Relaxed structures: amorphous Al87Sr13 oxynitride with 21% N

A learned potential made each cell by melting and quenching, and DFT then relaxed it at 0 K.

A cell of the glass, with its volume free (Al38N12O45Sr6), relaxed in r2SCAN+rVV10:
101
Lattice="10.6399 0 0 0 10.6399 0 0 0 10.6399" pbc="T T T"
O 3.268 2.518 0.159
Al 0.126 10.124 0.312
O 0.607 1.343 0.555
O 3.802 5.661 0.584
Al 2.697 9.096 0.644
O 7.084 4.825 0.685
Al 8.394 9.012 1.04
O 6.695 9.549 0.972
Sr 6.038 7.065 1.133
Al 1.939 2.278 1.224
O 1.164 3.916 1.232
Al 5.253 10.516 1.443
O 5.949 1.536 1.486
Sr 4.877 3.781 1.468
Al 8.266 3.774 1.568
Al 9.824 6.44 1.623
O 1.385 9.86 1.592
O 9.417 10.336 1.59
N 3.62 8.038 1.866
Al 2.871 6.366 1.956
O 8.571 2.093 2.056
N 8.46 7.532 2.052
O 9.464 4.792 2.411
N 0.967 6.464 2.421
O 2.539 1.455 2.691
Al 0.557 4.606 2.811
Al 9.243 0.763 3.003
Al 6.844 2.002 2.98
O 7.124 3.771 3.035
Al 1.471 0.002 3.142
O 3.439 5.181 3.161
N 4.746 10.384 3.304
Al 3.766 8.777 3.54
O 5.081 2.616 3.861
Al 0.953 7.707 3.917
Al 8.621 7.818 3.859
N 7.628 0.647 3.993
Al 3.842 1.326 3.994
O 2.097 9.186 3.992
N 0.125 0.831 4.114
Al 7.848 4.87 4.246
Al 6.258 10.017 4.295
N 1.063 3.929 4.41
O 6.986 8.404 4.411
N 10.118 8.628 4.39
O 6.16 5.575 4.469
Al 2.441 5.144 4.642
O 8.766 6.268 4.643
Al 5.146 4.151 4.803
O 4.396 7.912 4.912
Al 1.093 2.207 5.049
O 1.606 6.615 5.186
Al 5.923 7.179 5.237
Al 10.586 10.012 5.396
N 2.785 1.447 5.474
O 8.326 3.862 5.587
O 3.789 4.836 5.699
Al 7.742 0.794 5.822
O 6.136 10.638 5.969
Sr 10.24 5.417 6.324
O 9.194 10.516 6.427
O 5.697 3.577 6.462
O 1.215 9.943 6.621
O 0.255 2.225 6.811
Al 2.574 0.352 6.912
O 6.442 7.06 6.885
Al 7.385 3.467 6.993
Sr 2.259 7.863 7.171
Al 4.194 4.103 7.279
N 7.754 1.755 7.386
Al 9.534 1.256 7.539
Al 5.574 0.446 7.557
O 3.974 10.081 7.611
O 2.585 3.928 7.765
O 10.453 7.374 7.876
Sr 8.261 8.528 7.918
Al 1.473 2.714 8.043
O 7.616 4.699 8.267
Al 6.357 6.038 8.26
O 2.261 1.219 8.487
O 4.77 5.251 8.524
O 5.036 1.75 8.639
O 6.3 9.919 8.704
Al 4.685 9.325 9.15
O 9.712 0.916 9.242
O 4.116 7.711 9.216
O 0.495 3.447 9.296
O 1.807 6.085 9.48
Al 3.644 1.281 9.646
Al 3.564 6.097 9.581
O 7.225 6.803 9.572
Al 0.107 7.527 9.591
Sr 7.24 1.247 10.014
Al 8.219 5.244 9.962
O 1.355 8.815 10.055
Al 10.163 2.305 10.22
O 9.502 8.877 10.229
Al 0.792 4.889 10.297
O 8.831 3.383 10.495
N 9.949 5.987 10.459
N 4.015 10.315 10.61

A cell of the glass, with its volume free (Al38N12O45Sr6), relaxed in r2SCAN+rVV10:
101
Lattice="10.683 0 0 0 10.683 0 0 0 10.683" pbc="T T T"
O 2.218 10.228 0.047
Sr 4.646 0.664 0.076
O 2.528 2.314 0.124
O 6.752 4.961 0.235
Al 0.156 5.341 0.338
Al 1.355 1.014 0.421
Al 5.199 4.096 0.443
Sr 0.315 8.586 0.49
O 3.66 4.858 0.827
O 9.462 6.247 0.831
O 1.393 6.466 0.825
Al 7.877 5.778 1.234
Al 2.547 3.608 1.322
O 0.709 3.929 1.301
O 5.13 2.682 1.462
O 3.194 8.243 1.581
Al 7.828 1.158 1.655
O 5.572 9.601 1.695
N 8.402 10.013 1.683
O 8.871 2.551 1.804
O 7.221 7.189 2.131
N 0.859 1.064 2.209
Al 10.554 2.627 2.222
Al 2.273 6.943 2.263
Al 7.046 8.936 2.325
Al 4.089 9.331 2.583
O 8.001 4.88 2.862
O 2.657 3.087 3.049
Al 5.131 2.171 3.147
N 6.943 1.66 3.249
N 3.95 0.535 3.332
O 1.036 7.852 3.289
Al 2.251 1.352 3.403
Al 8.172 3.18 3.535
N 2.983 6.029 3.628
Sr 10.304 9.835 3.631
Al 7.542 6.366 3.676
O 10.062 3.222 3.881
O 6.934 9.207 4.099
O 4.873 3.557 4.343
Al 7.203 0.288 4.415
Al 3.127 4.312 4.383
N 3.961 8.572 4.404
Sr 10.554 5.819 4.523
Al 4.418 6.739 4.547
O 8.651 7.329 4.666
Al 2.145 7.978 4.728
N 6.186 6.401 4.834
Al 4.445 10.303 4.935
O 8.822 0.357 4.993
O 1.314 1.334 5.008
O 7.564 3.652 5.246
Al 0.447 2.883 5.286
N 1.621 4.185 5.549
Al 5.925 4.597 5.469
Al 7.148 7.958 5.496
O 1.363 9.319 5.569
O 5.99 0.233 5.683
O 3.989 5.47 5.853
O 3.471 0.246 6.169
O 1.515 7.016 6.199
Al 1.702 0.196 6.421
Al 9.424 0.766 6.538
O 9.916 2.479 6.537
Al 2.348 5.488 6.59
O 9.513 5.052 6.676
Al 8.506 3.645 6.8
O 6.023 4.612 7.206
Al 0.622 8.526 7.171
N 6.91 8.63 7.226
O 3.632 2.867 7.279
N 0.085 10.464 7.288
Al 6.666 10.529 7.338
Al 4.056 1.239 7.531
O 9.836 7.638 7.661
N 8.256 0.683 7.943
Al 4.411 4.272 7.93
O 2.483 0.611 8.248
O 2.852 5.145 8.23
Al 9.694 5.904 8.159
N 5.599 0.91 8.392
O 7.846 3.455 8.485
Al 8.28 8.108 8.533
Sr 1.409 3.042 8.575
Al 5.679 8.137 8.684
O 1.531 8.45 8.704
Al 9.883 0.174 8.843
O 8.093 6.293 8.824
Al 7.125 1.851 8.905
O 5.422 6.44 8.945
Al 6.692 5.075 8.955
O 4.208 9.01 9.026
Al 2.622 9.74 9.095
O 0.099 5.117 9.289
O 5.26 3.747 9.415
O 9.277 9.37 9.613
O 6.95 8.674 9.82
O 10.681 1.192 9.992
Sr 3.249 6.785 9.951
O 7.314 1.012 10.591
Al 7.873 9.929 10.6

A cell of the glass, with its volume free (Al38N12O44Sr5), relaxed in r2SCAN+rVV10:
99
Lattice="10.5454 0 0 0 10.5454 0 0 0 10.5454" pbc="T T T"
O 9.872 6.916 0.065
O 9.313 4.169 0.193
N 4.574 4.934 0.224
Al 8.638 10.528 0.307
Al 6.634 7.983 0.438
Al 10.499 5.378 0.62
O 10.278 9.906 0.596
Al 2.875 5.038 0.923
Al 1.62 9.516 0.91
O 3.384 8.679 1.038
N 6.997 6.312 1.139
Al 3.19 2.084 1.213
Al 9.66 8.232 1.182
O 7 3.242 1.261
Sr 0.098 2.127 1.416
Al 6.003 4.782 1.413
N 2.17 3.49 1.65
O 2.006 0.526 1.699
O 6.067 9.113 1.686
O 0.865 8.191 1.822
O 7.946 0.535 1.91
Al 4.586 8.461 2.365
Al 7.64 2.19 2.552
N 0.177 5.42 2.608
O 4.055 1.657 2.685
N 2.883 5.995 2.702
Al 7.401 6.772 2.835
N 8.653 8.234 2.759
Al 7.403 9.619 2.764
Al 1.31 6.949 2.951
Al 1.765 4.439 3.111
Al 2.972 0.403 3.161
O 5.445 4.549 3.161
O 5.547 7.24 3.414
N 9.148 2.794 3.499
O 3.869 9.501 3.541
Al 9.466 4.611 3.753
Al 4.402 5.891 3.77
O 6.488 2.212 3.895
O 7.811 5.353 3.898
Al 9.855 8.739 4.223
O 6.848 9.831 4.347
O 10.005 10.474 4.294
Al 6.668 3.979 4.446
O 1.02 7.883 4.433
O 1.852 3.771 4.701
O 2.51 0.537 4.866
Al 9.437 1.497 4.875
Sr 4.009 2.676 5.03
Al 6.571 0.826 5.099
Al 3.95 9.873 5.299
O 4.256 5.498 5.43
O 9.158 7.679 5.388
O 10.038 4.891 5.471
O 0.249 1.99 6.003
Al 0.715 3.723 6.02
Al 1.869 8.089 6.037
O 3.568 8.363 6.001
N 5.042 0.527 6.055
N 8.035 1.373 6.06
Sr 6.778 7.584 6.067
N 6.258 3.779 6.215
Al 1.395 0.636 6.264
Al 9.998 6.467 6.331
O 1.117 9.531 6.711
Al 4.988 4.923 6.906
O 1.194 6.725 7.004
Al 7.238 2.709 7.365
Al 8.051 0.196 7.453
O 2.422 1.415 7.541
O 6.975 9.367 7.497
O 1.199 4.144 7.647
O 9.112 6.788 7.734
Al 5.594 10.492 7.7
O 5.772 6.147 7.908
N 3.681 4.392 8.21
O 9.548 0.229 8.309
O 6.727 1.192 8.29
O 8.728 3.13 8.31
Al 2.069 5.654 8.34
Al 2.221 2.959 8.608
Sr 10.461 8.564 8.67
Al 9.861 1.883 8.836
O 4.32 9.983 8.777
Al 2.967 0.557 9.03
O 3.093 7.063 8.964
O 6.464 3.573 9.227
Sr 7.936 5.777 9.239
Al 4.651 6.189 9.281
O 0.871 2.176 9.504
Al 4.713 3.502 9.544
O 2.075 9.692 9.727
Al 3.674 8.594 9.768
N 3.57 2.079 9.935
O 5.278 7.75 9.945
Al 7.927 3.136 10.195
O 1.558 5.346 10.212
O 8.809 1.615 10.338
O 8.066 8.911 10.507

A cell of the glass, with its volume free (Al38N12O45Sr6), relaxed in r2SCAN+rVV10:
101
Lattice="10.6909 0 0 0 10.6909 0 0 0 10.6909" pbc="T T T"
O 6.725 9.908 0.003
O 9.226 3.078 0.081
O 0.5 7.328 0.064
Al 2.184 7.94 0.116
O 3.634 3.901 0.295
O 6.087 4.383 0.646
Al 6.827 5.994 0.63
O 10.183 0.27 0.7
Sr 9.105 8.562 1.041
Al 9.234 1.79 1.189
O 8.405 6.213 1.296
O 7.504 1.183 1.419
O 0.085 5.031 1.529
Al 4.515 4.921 1.611
O 2.722 8.525 1.749
O 5.564 6.451 1.773
O 4.709 10.63 1.769
O 2.062 0.558 1.871
Sr 1.808 3.484 2.058
O 2.994 5.68 2.115
Al 0.408 0.17 2.245
Al 6.394 10.395 2.226
O 6.988 8.769 2.499
Al 3.238 10.093 2.541
O 10.397 1.775 2.576
Al 9.4 5.411 2.569
Al 2.885 7.182 2.911
O 10.464 9.405 2.941
O 8.804 3.792 3.003
O 4.687 3.894 3.028
Al 5.979 7.497 3.08
Sr 6.736 2.785 3.372
O 4.34 7.901 3.743
O 6.506 0.481 3.786
Al 10.024 2.894 3.906
N 9.574 6.515 4.076
N 1.595 7.271 4.164
Al 10.56 8.083 4.172
O 2.788 10.133 4.32
N 0.721 3.903 4.413
Al 4.079 3.921 4.629
O 6.245 6.656 4.629
Al 1.234 5.623 4.949
O 9.381 1.688 5.032
N 3.436 2.333 5.166
Al 2.059 8.707 5.208
Al 6.924 10.666 5.36
Al 4.892 7.699 5.466
Al 2.782 0.737 5.583
N 2.892 5.017 5.572
O 8.442 9.738 5.617
Al 1.879 3.222 5.68
O 8.12 4.293 5.65
Al 9.253 5.798 5.713
N 0.352 9.057 5.745
O 5.434 4.27 5.83
Al 10.122 10.657 5.752
Al 6.723 5.508 5.883
O 1.091 1.155 6.009
N 5.887 9.2 6.03
O 7.092 1.524 6.3
Al 8.527 2.602 6.323
O 3.342 8.31 6.353
O 0.154 5.72 6.597
Al 7.553 8.455 6.553
Al 4.12 5.123 6.878
N 7.945 6.616 6.851
O 5.103 6.601 7.005
O 3.635 0.276 7.114
Sr 5.065 2.22 7.247
Al 4.445 9.45 7.194
O 9.804 0.531 7.385
O 1.449 3.318 7.386
Al 0.424 1.815 7.663
N 9.623 3.103 7.739
Al 0.172 4.482 7.986
Sr 0.613 7.83 8.114
O 7.577 9.236 8.173
Al 8.751 10.483 8.509
N 4.305 4.505 8.551
Al 7.839 5.862 8.602
O 4.886 8.777 8.76
O 7.156 4.125 8.869
Al 4.76 6.874 8.882
O 9.532 5.673 9.141
O 1.067 1.238 9.205
Al 8.551 3 9.198
O 8.016 1.225 9.261
O 9.88 9.456 9.348
O 1.136 4.809 9.512
Al 6.497 8.711 9.464
Al 2.908 4.976 9.711
N 6.6 6.856 9.663
O 5.477 1.94 9.845
Al 5.41 3.751 9.844
N 3.193 6.784 9.793
O 1.898 9.493 9.992
Al 0.464 10.491 9.953
Sr 3.32 0.784 10.322
Al 6.786 0.956 10.475
Al 10.634 5.659 10.61

A cell of the glass, with its volume free (Al38N12O45Sr6), relaxed in r2SCAN+rVV10:
101
Lattice="10.7142 0 0 0 10.7142 0 0 0 10.7142" pbc="T T T"
O 6.96 4.495 0.006
N 8.498 9.617 0.012
Al 6.753 9.183 0.127
Al 8.099 3.147 0.442
O 5.927 7.535 0.368
Sr 2.617 2.421 0.464
O 0.513 9.188 0.482
N 9.92 3.448 0.55
Al 0.147 4.968 0.664
Al 9.94 10.453 0.726
Al 4.051 10.404 0.924
O 4.613 4.087 0.996
Al 3.461 5.534 1.079
O 2.044 7.213 1.221
O 1.876 4.664 1.471
N 9.949 6.315 1.502
Al 0.356 7.755 1.575
O 7.131 2.758 1.821
O 4.277 8.98 1.861
O 3.943 1.009 2.049
Al 6.177 4.258 1.953
O 7.065 8.951 2.077
Al 5.858 7.544 2.213
O 9.284 0.309 2.275
O 7.06 5.972 2.341
Al 3.171 7.788 2.396
N 4.307 6.369 2.521
Al 8.701 9.405 2.641
Al 8.797 5.735 2.824
O 1.847 2.461 2.966
Sr 6.424 0.918 3.089
N 10.499 8.65 3.082
Al 1.872 4.16 3.236
Al 2.955 1.151 3.525
N 9.117 4.156 3.759
N 5.794 3.989 3.872
O 1.685 0.083 3.979
Al 4.649 5.408 4.01
O 2.593 8.097 4.044
Sr 10.273 1.74 4.071
O 5.556 8.178 4.111
Al 1.191 9.211 4.194
O 0.98 5.26 4.299
O 3.272 4.282 4.389
O 8.282 9.238 4.394
O 9.09 6.618 4.477
Al 7.528 3.698 4.559
Al 9.685 8.201 4.672
N 4.333 1.263 4.785
O 7.695 1.98 4.921
Al 4.558 3.037 4.946
Al 10.002 5.18 4.967
Al 4.05 7.967 5.08
Al 6.864 8.583 5.171
O 4.573 6.32 5.557
O 0.203 8.896 5.701
O 1.317 3.092 5.878
Al 1.675 4.793 5.937
Al 4.772 0.075 6.093
O 7.51 4.555 6.148
O 3.759 9.27 6.186
O 6.363 9.951 6.167
O 0.013 5.347 6.597
O 7.359 7.632 6.571
O 10.639 0.916 6.707
O 4.482 3.501 6.697
Al 4.396 5.309 7.062
Sr 7.982 2.332 7.214
O 2.666 5.536 7.171
Al 7.282 5.912 7.25
Al 0.035 9.937 7.18
Al 0.859 2.261 7.314
Al 7.301 9.277 7.641
N 4.321 0.551 7.833
O 9.077 9.706 7.832
Al 3.827 2.333 7.931
Al 3.284 9.653 7.931
O 10.257 3.168 8.225
Al 10.184 4.969 8.239
N 1.48 9.498 8.219
N 5.702 5.691 8.309
O 8.628 5.683 8.335
O 7.076 0.279 8.454
O 2.185 2.44 8.477
O 3.985 8.342 8.837
Sr 1.992 7.045 9.037
O 6.66 8.428 9.039
Al 5.568 0.826 9.194
Al 8.696 0.08 9.335
O 5.025 2.665 9.306
Al 5.234 7.261 9.387
O 0.353 5.482 9.665
O 8.279 1.97 9.779
Al 10.059 2.39 9.841
N 10.556 0.67 9.941
Al 5.35 4.47 9.915
Al 1.259 10.199 9.873
O 3.973 5.849 10.122
Sr 8.262 6.696 10.413
O 2.777 0.036 10.524
O 5.574 10.594 10.711

A cell of the glass, with its volume free (Al37N11O44Sr5), relaxed in r2SCAN+rVV10:
97
Lattice="10.5486 0 0 0 10.5486 0 0 0 10.5486" pbc="T T T"
O 9.783 10.329 0.143
O 5.842 1.865 0.176
Al 6.938 0.449 0.267
O 2.687 5.315 0.326
O 4.722 7.138 0.259
N 6.01 4.705 0.395
Al 2.205 1.757 0.476
Al 10.02 3.185 0.461
O 0.333 7.468 0.524
O 0.032 4.786 0.554
O 6.096 9.522 0.554
O 3.278 2.848 1.375
O 1.961 0.425 1.519
Al 4.876 1.98 1.733
O 8.386 7.664 1.831
O 7.539 0.508 1.906
Al 2.854 4.513 1.937
Al 4.37 7.287 1.971
O 3.178 8.499 2.049
O 9.909 2.793 2.17
Al 10.092 7.352 2.173
Al 5.819 4.673 2.265
Sr 10.192 0.306 2.398
Al 6.217 9.813 2.37
O 4.61 0.308 2.455
O 4.199 5.554 2.507
O 5.78 8.034 2.742
Al 2.875 10.075 2.703
N 5.653 3.019 2.963
Al 10.388 4.188 3.125
Al 7.326 7.296 3.149
O 9.928 5.902 3.184
O 0.298 8.534 3.152
O 1.663 4.332 3.267
O 6.767 5.641 3.488
Sr 7.71 1.854 3.893
O 6.854 9.848 4.08
N 2.208 10.169 4.397
Al 4.919 2.785 4.609
O 9.387 4.019 4.601
O 8.312 7.539 4.617
O 3.221 2.433 4.722
Al 0.627 9.209 4.731
O 9.626 10.241 4.786
Al 9.157 5.851 4.922
Al 1.985 3.678 4.968
Al 8.18 9.275 5.025
Al 6.267 5.63 5.277
Al 2.058 1.142 5.404
N 0.742 2.395 5.381
Sr 4.743 9.763 5.388
O 5.696 1.506 5.537
N 5.398 4.136 5.761
O 5.511 7.128 5.792
Al 9.682 2.845 6.008
O 7.81 5.403 6.091
O 10.353 6.097 6.203
O 8.048 2.314 6.277
N 2.41 4.749 6.486
N 0.459 8.685 6.525
Al 6.367 2.726 6.771
O 7.971 9.64 6.757
N 2.498 0.52 7.101
Al 4.162 4.27 7.1
Al 0.686 4.899 7.201
O 3.339 7.98 7.265
Al 9.711 9.772 7.285
Al 2.005 9.212 7.407
O 9.887 3.818 7.507
Al 5.073 7.243 7.468
Al 2.685 6.318 7.629
Al 8.322 4.748 7.665
Al 10.13 7.155 7.724
O 4.684 2.733 7.804
O 5.2 10.529 7.914
O 10.191 0.784 8.046
Al 3.962 1.186 8.024
Al 6.767 9.796 8.07
O 7.033 3.682 8.3
N 4.33 5.716 8.297
O 6.178 8.182 8.388
O 8.807 6.147 8.535
N 1.089 6.214 8.51
Al 1.411 0.76 8.682
O 9.519 8.588 8.689
O 7.642 0.312 9.195
N 1.589 9.523 9.164
Al 9.263 1.016 9.54
O 3.029 1.311 9.551
Al 6.771 3.297 10.033
Al 0.126 8.957 10.028
O 0.652 2.084 10.161
Al 4.484 5.546 10.161
Sr 7.366 7.214 10.234
Sr 3.855 9.3 10.212
O 8.534 2.556 10.251
Al 1.045 5.956 10.329
